Relaxed structures from a DFT study of Mg in place of Al at the 180° domain wall on (10-10) in wurtzite AlN

They can include metastable forms and reference structures, such as a clean host or a free molecule. Learned potentials proposed many of the starting structures, and made any amorphous part.

The defect with the wall at one place (Al107MgN108, charge -1), relaxed in r2SCAN+rVV10:
216
Lattice="9.6921 0 0 0 9.6836 0 0.0002 1.6141 25.2301" pbc="T T T"
N 2.705 2.331 0.967
Al 4.639 2.331 0.976
N 7.55 2.331 0.967
Al 9.485 2.331 0.975
N 2.705 5.56 0.967
Al 4.639 5.56 0.976
N 7.55 5.56 0.967
Al 9.485 5.56 0.975
N 2.705 8.787 0.968
Al 4.639 8.787 0.977
N 7.55 8.787 0.967
Al 9.485 8.787 0.976
N 0.296 0.718 1.883
Al 2.197 0.718 1.88
N 5.142 0.718 1.885
Al 7.044 0.718 1.88
N 0.296 3.946 1.88
Al 2.198 3.946 1.878
N 5.142 3.946 1.883
Al 7.043 3.946 1.878
N 0.296 7.173 1.884
Al 2.197 7.174 1.88
N 5.142 7.173 1.885
Al 7.043 7.174 1.88
N 2.715 0.718 3.743
N 7.56 0.718 3.743
N 2.715 3.946 3.74
N 7.56 3.946 3.74
Al 9.464 3.946 3.748
N 2.715 7.173 3.743
N 7.56 7.173 3.743
Al 4.618 0.718 3.755
Al 9.465 0.718 3.753
Al 4.618 3.946 3.753
Al 4.618 7.174 3.755
Al 9.465 7.173 3.753
N 0.291 2.335 4.665
Al 2.198 2.333 4.678
N 5.137 2.333 4.672
Al 7.043 2.333 4.678
N 0.291 5.556 4.665
Al 2.198 5.558 4.678
N 5.137 5.559 4.672
Al 7.043 5.559 4.678
N 0.291 8.787 4.668
Al 2.197 8.787 4.681
N 5.137 8.787 4.674
Al 7.045 8.787 4.681
N 2.716 2.335 6.531
Al 4.62 2.333 6.545
N 7.557 2.335 6.532
Al 9.464 2.337 6.537
N 2.716 5.556 6.531
Al 4.62 5.559 6.545
N 7.557 5.556 6.532
Al 9.464 5.555 6.537
N 2.712 8.787 6.536
Al 4.618 8.788 6.547
N 7.561 8.788 6.534
Al 9.469 8.788 6.543
N 0.289 0.732 7.439
N 0.289 7.159 7.439
Al 2.193 0.723 7.474
N 5.138 0.719 7.462
Al 7.044 0.719 7.475
N 0.29 3.946 7.464
Al 2.196 3.946 7.475
N 5.137 3.946 7.47
Al 7.043 3.946 7.477
Al 2.193 7.169 7.474
N 5.138 7.172 7.462
Al 7.044 7.173 7.475
N 2.723 0.733 9.322
Al 4.621 0.721 9.339
N 7.552 0.722 9.325
Al 9.467 0.709 9.32
N 2.713 3.946 9.329
Al 4.619 3.946 9.346
N 7.56 3.946 9.329
Al 9.467 3.946 9.346
N 2.723 7.159 9.322
Al 4.621 7.171 9.339
N 7.552 7.17 9.325
Al 9.467 7.183 9.32
N 0.321 8.787 10.112
Al 2.183 8.787 10.241
N 0.285 2.33 10.266
Al 2.189 2.331 10.267
N 5.14 2.334 10.268
Al 7.045 2.33 10.267
N 0.285 5.561 10.266
Al 2.189 5.561 10.267
N 5.141 5.557 10.268
Al 7.045 5.562 10.267
N 5.118 8.788 10.252
Al 7.035 8.788 10.28
N 2.726 2.343 12.122
Al 4.619 2.335 12.146
N 7.552 2.334 12.128
N 2.726 5.548 12.122
Al 4.619 5.556 12.146
N 7.552 5.557 12.128
N 2.697 8.788 12.129
Al 4.626 8.787 12.145
N 7.442 8.787 12.128
Mg 9.511 8.788 12.143
Al 9.462 2.335 12.162
Al 9.461 5.556 12.162
Al 2.202 3.946 13.037
Al 7.062 3.946 13.042
Al 7.053 7.186 13.038
Al 7.053 10.389 13.038
N 0.307 0.843 13.134
N 0.272 3.946 13.057
N 5.129 3.946 13.062
N 0.307 7.049 13.134
Al 2.199 7.156 13.054
N 5.103 7.161 13.069
Al 2.199 10.419 13.054
N 5.103 10.414 13.069
Al 0.375 3.946 14.988
N 2.312 3.946 14.986
Al 5.231 3.946 14.99
N 7.165 3.946 14.988
Al 0.395 7.153 15
N 2.339 7.175 15.012
Al 5.217 7.17 14.991
N 7.151 7.171 14.991
Al 0.395 10.423 14.999
N 2.339 10.4 15.012
Al 5.217 10.405 14.991
N 7.151 10.404 14.991
Al 2.825 2.334 15.896
N 4.727 2.34 15.918
Al 7.671 2.329 15.892
N 9.57 2.342 15.935
N 9.57 5.549 15.936
Al 2.825 5.557 15.896
N 4.727 5.552 15.918
Al 7.671 5.562 15.892
Al 2.831 8.787 15.902
N 4.731 8.787 15.919
Al 7.673 8.787 15.882
N 9.575 8.787 15.914
Al 0.402 2.336 17.777
N 2.308 2.335 17.779
Al 5.248 2.333 17.77
N 7.151 2.333 17.775
Al 0.402 5.555 17.777
N 2.308 5.557 17.779
Al 5.248 5.558 17.77
N 7.151 5.559 17.775
Al 0.401 8.788 17.766
N 2.306 8.787 17.782
Al 5.253 8.787 17.768
N 7.156 8.787 17.772
Al 2.824 3.946 18.698
N 4.73 3.946 18.709
Al 7.669 3.946 18.695
N 9.574 3.946 18.716
Al 2.823 7.174 18.695
N 4.73 7.173 18.705
Al 7.67 7.174 18.692
N 9.576 7.173 18.708
Al 2.823 10.402 18.695
N 4.73 10.401 18.705
Al 7.67 10.401 18.692
N 9.576 10.402 18.708
Al 0.399 3.946 20.567
N 2.306 3.946 20.571
Al 5.246 3.946 20.564
N 7.151 3.946 20.568
Al 0.399 7.174 20.562
N 2.306 7.173 20.568
Al 5.246 7.174 20.561
N 7.152 7.174 20.566
Al 0.399 10.401 20.562
N 2.306 10.402 20.568
Al 5.246 10.401 20.561
N 7.152 10.401 20.566
Al 2.825 2.331 21.488
N 4.729 2.331 21.497
Al 7.671 2.331 21.486
N 9.575 2.331 21.499
Al 2.825 5.56 21.488
N 4.729 5.56 21.497
Al 7.671 5.56 21.486
N 9.575 5.56 21.499
Al 2.825 8.788 21.486
N 4.729 8.788 21.496
Al 7.671 8.788 21.485
N 9.575 8.788 21.497
Al 0.4 2.331 23.362
N 2.301 2.332 23.355
Al 5.246 2.332 23.361
N 7.147 2.332 23.354
Al 0.4 5.56 23.362
N 2.301 5.56 23.356
Al 5.246 5.56 23.361
N 7.147 5.56 23.355
Al 0.4 8.788 23.361
N 2.301 8.788 23.355
Al 5.246 8.788 23.361
N 7.147 8.788 23.354
Al 2.804 3.946 24.265
N 4.739 3.946 24.271
Al 7.65 3.946 24.264
N 9.584 3.946 24.271
Al 2.804 7.174 24.265
N 4.739 7.174 24.271
Al 7.65 7.174 24.264
N 9.584 7.174 24.271
Al 2.804 10.401 24.265
N 4.739 10.401 24.272
Al 7.65 10.401 24.264
N 9.584 10.401 24.272

The defect with the wall at one place (Al107MgN108, charge -1), relaxed in r2SCAN+rVV10:
216
Lattice="9.6921 0 0 0 9.6836 0 0.0002 1.6141 25.2301" pbc="T T T"
N 2.705 2.331 0.967
Al 4.639 2.331 0.976
N 7.55 2.331 0.967
Al 9.485 2.331 0.975
N 2.705 5.56 0.967
Al 4.639 5.56 0.976
N 7.55 5.56 0.967
Al 9.485 5.56 0.975
N 2.705 8.787 0.968
Al 4.639 8.787 0.977
N 7.55 8.787 0.968
Al 9.485 8.787 0.976
N 0.296 0.718 1.884
Al 2.198 0.718 1.88
N 5.142 0.718 1.885
Al 7.044 0.718 1.88
N 0.296 3.946 1.88
Al 2.198 3.946 1.878
N 5.142 3.946 1.883
Al 7.043 3.946 1.878
N 0.296 7.173 1.884
Al 2.198 7.174 1.88
N 5.142 7.174 1.885
Al 7.044 7.174 1.88
N 2.715 0.718 3.743
N 7.561 0.718 3.743
N 2.716 3.946 3.74
N 7.561 3.946 3.74
Al 9.465 3.946 3.748
N 2.715 7.173 3.743
N 7.561 7.173 3.743
Al 4.619 0.718 3.755
Al 9.465 0.718 3.753
Al 4.619 3.946 3.753
Al 4.619 7.174 3.755
Al 9.465 7.173 3.753
N 0.292 2.335 4.666
Al 2.199 2.333 4.678
N 5.138 2.333 4.672
Al 7.044 2.333 4.679
N 0.292 5.556 4.666
Al 2.199 5.558 4.679
N 5.138 5.559 4.672
Al 7.044 5.559 4.679
N 0.292 8.787 4.668
Al 2.198 8.788 4.681
N 5.138 8.787 4.674
Al 7.046 8.788 4.681
N 2.718 2.335 6.532
Al 4.622 2.333 6.545
N 7.559 2.335 6.532
Al 9.466 2.337 6.537
N 2.718 5.556 6.532
Al 4.622 5.559 6.545
N 7.559 5.556 6.532
Al 9.465 5.555 6.537
N 2.714 8.788 6.537
Al 4.62 8.788 6.547
N 7.563 8.787 6.535
Al 9.47 8.788 6.543
N 0.291 0.732 7.44
N 0.291 7.159 7.44
Al 2.195 0.723 7.475
N 5.14 0.72 7.462
Al 7.046 0.719 7.476
N 0.292 3.946 7.465
Al 2.199 3.946 7.476
N 5.139 3.946 7.47
Al 7.045 3.946 7.478
Al 2.195 7.169 7.475
N 5.14 7.172 7.462
Al 7.046 7.173 7.476
N 2.726 0.733 9.322
Al 4.623 0.721 9.338
N 7.555 0.722 9.326
Al 9.469 0.709 9.32
N 2.715 3.946 9.33
Al 4.622 3.946 9.345
N 7.563 3.946 9.331
Al 9.47 3.946 9.346
N 2.726 7.158 9.322
Al 4.623 7.171 9.338
N 7.555 7.17 9.326
Al 9.469 7.183 9.32
N 0.324 8.788 10.111
Al 2.188 8.787 10.246
N 5.12 8.787 10.25
N 0.288 2.33 10.267
Al 2.194 2.331 10.271
N 5.144 2.334 10.268
Al 7.051 2.33 10.272
N 0.288 5.561 10.267
Al 2.194 5.561 10.271
N 5.144 5.557 10.268
Al 7.051 5.562 10.272
Al 7.038 8.788 10.284
N 2.726 2.343 12.125
Al 4.623 2.335 12.14
N 7.553 2.334 12.133
N 2.726 5.548 12.125
Al 4.623 5.556 12.14
N 7.553 5.557 12.133
N 2.699 8.788 12.133
Al 4.634 8.787 12.138
N 7.436 8.787 12.133
Mg 9.516 8.788 12.136
Al 9.468 2.334 12.159
Al 9.468 5.557 12.159
N 0.287 3.946 13.074
Al 2.187 3.946 13.055
N 5.141 3.946 13.077
Al 7.044 3.946 13.06
Al 2.185 7.155 13.073
N 5.119 7.159 13.082
Al 7.035 7.186 13.055
Al 2.185 10.419 13.073
N 5.119 10.416 13.082
Al 7.034 10.389 13.055
N 0.324 0.843 13.151
N 0.324 7.048 13.151
N 2.714 3.946 14.934
Al 4.618 3.946 14.939
N 7.566 3.946 14.934
Al 9.47 3.946 14.942
Al 4.621 7.171 14.944
N 7.559 7.17 14.939
Al 9.468 7.153 14.941
Al 4.621 10.404 14.944
N 7.559 10.405 14.939
Al 9.468 10.422 14.941
N 2.727 7.172 14.954
N 2.727 10.403 14.954
Al 2.207 2.331 15.845
Al 7.063 2.333 15.84
Al 2.207 5.56 15.845
Al 7.064 5.559 15.84
Al 2.209 8.788 15.841
Al 7.07 8.787 15.838
N 0.274 2.344 15.888
N 5.129 2.337 15.862
N 0.274 5.547 15.888
N 5.129 5.554 15.862
N 0.275 8.787 15.862
N 5.135 8.787 15.859
Al 0.381 2.337 17.797
N 2.317 2.333 17.794
Al 5.226 2.333 17.785
N 7.16 2.333 17.789
Al 0.381 5.555 17.797
N 2.317 5.558 17.794
Al 5.226 5.559 17.785
N 7.16 5.558 17.789
Al 0.377 8.788 17.783
N 2.312 8.787 17.79
Al 5.23 8.788 17.781
N 7.164 8.787 17.788
Al 2.824 3.946 18.692
N 4.725 3.946 18.71
Al 7.668 3.946 18.69
N 9.568 3.946 18.721
Al 2.822 7.175 18.687
N 4.725 7.174 18.706
Al 7.669 7.173 18.687
N 9.57 7.173 18.711
Al 2.822 10.4 18.687
N 4.724 10.401 18.705
Al 7.669 10.402 18.687
N 9.57 10.402 18.711
Al 0.4 3.946 20.572
N 2.305 3.946 20.57
Al 5.245 3.946 20.566
N 7.149 3.946 20.568
Al 0.4 7.174 20.566
N 2.305 7.174 20.567
Al 5.246 7.174 20.563
N 7.15 7.173 20.566
Al 0.4 10.401 20.566
N 2.305 10.401 20.567
Al 5.245 10.401 20.563
N 7.15 10.402 20.566
Al 2.823 2.331 21.486
N 4.727 2.331 21.496
Al 7.668 2.331 21.485
N 9.573 2.331 21.499
Al 2.823 5.56 21.486
N 4.727 5.56 21.496
Al 7.669 5.56 21.485
N 9.573 5.561 21.499
Al 2.823 8.788 21.485
N 4.727 8.788 21.495
Al 7.668 8.788 21.484
N 9.573 8.788 21.498
Al 0.399 2.331 23.363
N 2.301 2.331 23.355
Al 5.245 2.331 23.361
N 7.146 2.332 23.355
Al 0.399 5.56 23.363
N 2.301 5.56 23.355
Al 5.245 5.56 23.361
N 7.146 5.56 23.355
Al 0.399 8.788 23.362
N 2.301 8.788 23.354
Al 5.245 8.788 23.361
N 7.146 8.788 23.354
Al 2.803 3.946 24.264
N 4.738 3.946 24.271
Al 7.649 3.946 24.264
N 9.584 3.946 24.271
Al 2.803 7.174 24.264
N 4.738 7.174 24.271
Al 7.649 7.174 24.264
N 9.584 7.174 24.271
Al 2.803 10.401 24.265
N 4.738 10.401 24.272
Al 7.649 10.401 24.264
N 9.584 10.401 24.272
